Relaxed structures from a DFT study of C on O's site in Ga2O3 (C2/m); at a 4-fold site of Ga and a 3-fold site of O

They can include metastable forms, forms that only their symmetry keeps from distorting, and reference structures, such as a clean host or a free molecule. Many lattices were held, and may come from another functional. Learned potentials proposed many of the starting structures, and made any amorphous part.

A supercell with the defect (1 C, 32 Ga and 47 O atoms, charge +4), relaxed in r2SCAN:
80
Lattice="-7.5171 -1.5199 5.6388 -6.1283 7.5996 -0.0022 -4.7395 -7.5996 -5.6432" pbc="T T T"
O -8.801 -3.059 -5.331
Ga -6.953 -6.081 -4.569
Ga -6.93 -3.004 -4.552
O -5.065 -6.128 -4.278
O -11.177 -1.561 -4.288
Ga -10.169 -3.08 -4.047
Ga -10.191 -0.048 -3.97
O -7.314 -4.528 -3.471
O -7.359 -7.583 -3.423
O -7.315 -1.454 -3.417
O -9.485 2.721 -2.497
O -9.696 -3.053 -2.272
C -8.392 2.056 -2.292
O -9.654 -6.096 -2.229
O -3.539 -1.52 -2.184
O -9.828 0.009 -2.162
Ga -6.868 -4.443 -1.707
Ga -12.935 -3.041 -1.669
Ga -13.036 -0.01 -1.66
Ga -6.803 -1.353 -1.647
O -11.94 -4.573 -1.468
O -5.807 -2.956 -1.42
O -5.763 0.16 -1.361
O -12.106 1.569 -1.376
Ga -6.083 1.966 -1.399
O -11.995 -1.5 -1.331
Ga -10.063 -7.613 -1.063
Ga -10.047 -4.549 -1.119
Ga -10.055 -1.574 -1.083
O -8.148 1.72 -1.065
Ga -3.86 0.008 -1.039
Ga -3.97 -2.899 -0.922
Ga -10.351 1.371 -0.888
O -8.173 -4.496 -0.383
O -14.284 -3.083 -0.372
O -8.163 -1.456 -0.35
O -8.197 4.489 -0.407
O -2.035 -0.005 -0.324
O -14.296 -0.005 -0.24
O -10.236 2.985 0.247
O -10.204 -6.067 0.259
O -10.223 -3.027 0.33
O -4.093 1.583 0.32
O -16.336 -1.501 0.393
O -4.087 -1.492 0.398
O -10.196 0.004 0.42
Ga -14.429 -1.632 0.915
Ga -14.447 1.63 0.908
Ga -8.343 -3.054 1.061
O -6.419 2.988 1.147
Ga -8.354 3.149 1.077
Ga -8.33 6.122 1.083
Ga -8.332 -0.155 1.164
O -6.431 -0.009 1.34
Ga -11.658 -6.102 1.353
O -12.541 -4.539 1.415
O -6.418 -3.038 1.352
O -12.591 -1.518 1.444
O -12.596 1.499 1.424
Ga -11.582 3.034 1.634
Ga -11.518 -3.027 1.679
Ga -5.432 -1.521 1.702
Ga -11.579 -0.015 1.677
Ga -5.41 1.497 1.666
O -8.627 1.522 2.05
O -8.682 -4.591 2.206
O -8.727 4.589 2.209
O -8.742 -1.597 2.273
O -15.04 0.266 2.455
O -11.11 0.064 3.449
O -11.051 3.03 3.391
O -11.049 6.071 3.461
Ga -8.162 1.494 3.868
Ga -8.2 -1.6 4.037
Ga -14.26 2.903 3.977
O -7.217 -0.043 4.213
O -13.332 4.47 4.276
Ga -11.171 1.588 4.617
Ga -11.441 4.546 4.572
O -9.41 1.523 5.276

A supercell with the defect (1 C, 32 Ga and 47 O atoms, charge +4), relaxed in HSE06:
80
Lattice="-7.5171 -1.5199 5.6388 -6.1283 7.5996 -0.0022 -4.7395 -7.5996 -5.6432" pbc="T T T"
O -8.813 -3.027 -5.391
Ga -6.909 -6.199 -4.741
Ga -6.931 -2.922 -4.743
Ga -10.268 -3.058 -4.308
O -5.072 -6.073 -4.203
O -11.142 -1.498 -4.239
Ga -4.073 -4.57 -3.973
Ga -10.135 0.016 -3.962
O -7.285 -7.532 -3.419
O -7.273 -1.549 -3.442
O -7.52 -4.282 -3.181
O -9.485 -3.359 -2.526
C -8.404 -4.016 -2.304
O -9.855 -6.075 -2.161
O -3.568 -1.53 -2.247
O -9.695 0.012 -2.184
O -9.804 3.121 -2.187
Ga -12.978 -2.926 -1.704
Ga -6.749 -1.658 -1.663
Ga -12.932 0.163 -1.647
Ga -6.808 1.44 -1.597
Ga -6.079 -4.133 -1.467
O -12.091 -4.509 -1.369
O -11.934 -1.435 -1.415
O -5.828 -0.093 -1.355
O -5.832 2.997 -1.426
O -11.902 1.673 -1.349
Ga -10.055 -7.658 -1.086
O -8.179 -4.363 -1.087
Ga -3.936 -0.014 -1.069
Ga -3.646 -2.96 -1.014
Ga -9.996 1.535 -1.035
Ga -10.341 -4.711 -0.874
Ga -10.101 -1.362 -0.911
O -14.301 -2.977 -0.402
O -8.206 -1.597 -0.416
O -2.032 -0.043 -0.379
O -14.295 0.07 -0.358
O -8.02 4.563 -0.384
O -14.295 -6.084 -0.255
O -8.171 1.517 -0.336
O -10.237 -3.092 0.261
O -16.348 -1.5 0.339
O -4.056 -1.538 0.324
O -10.211 3.108 0.331
O -10.193 -6.065 0.436
O -10.212 0.03 0.413
O -4.077 1.539 0.405
Ga -8.349 -2.922 1.082
Ga -14.474 -1.533 1.062
Ga -8.324 0.052 1.094
Ga -8.337 3.041 1.08
Ga -8.312 6.12 1.097
O -6.417 -3.076 1.161
Ga -14.454 1.364 1.17
O -12.545 -1.517 1.345
O -12.556 1.511 1.337
O -6.446 2.999 1.346
O -12.597 -4.578 1.407
O -6.431 -0.03 1.351
Ga -11.594 -3.044 1.634
Ga -5.434 -1.549 1.593
Ga -11.552 3.024 1.646
Ga -11.571 -0.001 1.699
Ga -5.454 1.483 1.674
O -8.603 -4.554 2.051
O -8.701 -1.486 2.213
O -8.715 1.541 2.227
O -8.666 4.596 2.175
O -14.847 -0.073 2.276
O -11.071 3.023 3.395
O -11.103 6.07 3.365
O -11.076 -0.012 3.459
Ga -14.275 3.016 3.866
Ga -8.189 -1.522 3.979
Ga -8.275 1.513 3.989
O -13.331 4.549 4.182
O -7.258 0.016 4.32
Ga -11.434 4.568 4.505
Ga -11.453 1.508 4.566

A supercell with the defect (1 C, 32 Ga and 47 O atoms, charge +4), relaxed in PBEsol:
80
Lattice="-7.5171 -1.5199 5.6388 -6.1283 7.5996 -0.0022 -4.7395 -7.5996 -5.6432" pbc="T T T"
O -8.816 -3.025 -5.391
Ga -6.909 -6.189 -4.729
Ga -6.931 -2.928 -4.732
Ga -10.269 -3.06 -4.295
O -5.071 -6.078 -4.197
O -11.151 -1.498 -4.229
Ga -4.067 -4.573 -3.964
Ga -10.13 0.013 -3.963
O -7.319 -7.527 -3.419
O -7.297 -1.549 -3.44
O -7.513 -4.288 -3.189
O -9.488 -3.352 -2.502
C -8.39 -4.019 -2.295
O -3.532 -1.523 -2.251
O -9.824 -6.063 -2.162
O -9.659 -0.001 -2.188
O -9.723 3.108 -2.195
Ga -12.994 -2.918 -1.712
Ga -6.747 -1.656 -1.667
Ga -12.932 0.174 -1.652
Ga -6.815 1.441 -1.607
O -12.108 -4.507 -1.378
Ga -6.073 -4.109 -1.397
O -11.939 -1.43 -1.426
O -5.822 -0.088 -1.366
O -11.89 1.682 -1.362
O -5.831 2.997 -1.434
Ga -10.056 -7.651 -1.089
O -8.145 -4.354 -1.062
Ga -3.93 -0.01 -1.07
Ga -3.653 -2.966 -1.028
Ga -9.989 1.529 -1.047
Ga -10.355 -4.706 -0.885
Ga -10.101 -1.376 -0.925
O -14.302 -2.973 -0.39
O -8.198 -1.591 -0.407
O -2.029 -0.041 -0.371
O -14.293 0.07 -0.354
O -8.021 4.566 -0.367
O -8.166 1.517 -0.328
O -14.295 -6.083 -0.245
O -10.239 -3.092 0.248
O -16.352 -1.505 0.325
O -4.063 -1.535 0.31
O -10.223 3.106 0.316
O -10.198 -6.074 0.418
O -10.216 0.029 0.396
O -4.081 1.543 0.395
O -6.417 -3.089 1.133
Ga -8.355 -2.929 1.077
Ga -14.473 -1.532 1.059
Ga -8.329 0.045 1.086
Ga -8.343 3.042 1.075
Ga -8.319 6.121 1.093
Ga -14.461 1.368 1.166
O -12.547 -1.515 1.345
O -12.559 1.512 1.333
O -12.598 -4.578 1.424
O -6.436 -0.034 1.353
O -6.454 2.997 1.358
Ga -11.589 -3.043 1.635
Ga -5.434 -1.556 1.592
Ga -11.564 0 1.699
Ga -5.453 1.479 1.673
Ga -11.544 3.019 1.659
O -8.632 -4.555 2.049
O -8.733 -1.489 2.208
O -8.756 1.539 2.216
O -8.709 4.597 2.169
O -14.88 -0.075 2.269
O -11.04 3.025 3.404
O -11.08 6.071 3.363
O -11.045 -0.007 3.458
Ga -14.287 3.016 3.865
Ga -8.195 -1.519 3.972
Ga -8.293 1.513 3.978
O -13.33 4.55 4.167
O -7.257 0.022 4.309
Ga -11.436 4.573 4.512
Ga -11.454 1.509 4.57

A supercell with the defect (1 C, 32 Ga and 47 O atoms, charge +4), relaxed in RPBE:
80
Lattice="-7.5171 -1.5199 5.6388 -6.1283 7.5996 -0.0022 -4.7395 -7.5996 -5.6432" pbc="T T T"
O -8.832 -3.021 -5.38
Ga -6.921 -6.174 -4.696
Ga -6.934 -2.93 -4.711
Ga -10.274 -3.062 -4.268
O -5.077 -6.08 -4.182
O -11.167 -1.501 -4.211
Ga -10.128 0.011 -3.972
Ga -4.068 -4.573 -3.95
O -7.38 -7.522 -3.408
O -7.338 -1.551 -3.423
O -7.533 -4.325 -3.19
O -9.469 -3.339 -2.46
C -8.369 -4.033 -2.273
O -3.461 -1.505 -2.274
O -9.783 -6.056 -2.174
O -9.605 -0.013 -2.21
O -9.607 3.101 -2.213
Ga -13.015 -2.905 -1.723
Ga -6.713 -1.671 -1.669
Ga -12.932 0.192 -1.653
Ga -6.819 1.438 -1.622
O -11.936 -1.424 -1.452
O -5.827 2.998 -1.452
O -12.132 -4.505 -1.399
O -5.803 -0.083 -1.39
O -11.875 1.702 -1.395
Ga -6.056 -4.08 -1.236
Ga -10.054 -7.646 -1.102
Ga -3.643 -2.957 -1.068
Ga -3.911 0.003 -1.082
Ga -9.974 1.523 -1.078
O -8.111 -4.362 -1.031
Ga -10.086 -1.396 -0.963
Ga -10.379 -4.708 -0.906
O -14.294 -2.968 -0.372
O -8.177 -1.585 -0.406
O -2.017 -0.034 -0.356
O -14.287 0.07 -0.353
O -8.015 4.57 -0.354
O -8.154 1.522 -0.324
O -14.292 -6.079 -0.224
O -10.249 -3.093 0.223
O -16.366 -1.509 0.305
O -4.078 -1.532 0.285
O -10.259 3.111 0.285
O -10.219 -6.082 0.4
O -10.228 0.025 0.363
O -4.095 1.545 0.382
O -6.416 -3.12 1.102
Ga -8.37 -2.935 1.068
Ga -14.478 -1.531 1.065
Ga -8.343 0.036 1.071
Ga -8.354 3.046 1.066
Ga -8.339 6.125 1.096
Ga -14.476 1.374 1.156
O -12.563 1.52 1.326
O -12.551 -1.508 1.351
O -6.447 -0.048 1.358
O -6.467 2.994 1.392
O -12.601 -4.57 1.46
Ga -11.577 -3.034 1.626
Ga -5.432 -1.571 1.585
Ga -11.552 0.006 1.692
Ga -5.454 1.467 1.67
Ga -11.52 3.006 1.694
O -8.676 -4.554 2.044
O -8.777 -1.495 2.202
O -8.819 1.539 2.2
O -8.777 4.595 2.165
O -14.922 -0.072 2.263
O -10.992 0.009 3.447
O -10.982 3.027 3.424
O -11.046 6.067 3.35
Ga -14.304 3.014 3.856
Ga -8.205 -1.516 3.962
Ga -8.33 1.512 3.962
O -13.324 4.549 4.126
O -7.26 0.032 4.285
Ga -11.435 4.58 4.522
Ga -11.454 1.509 4.582
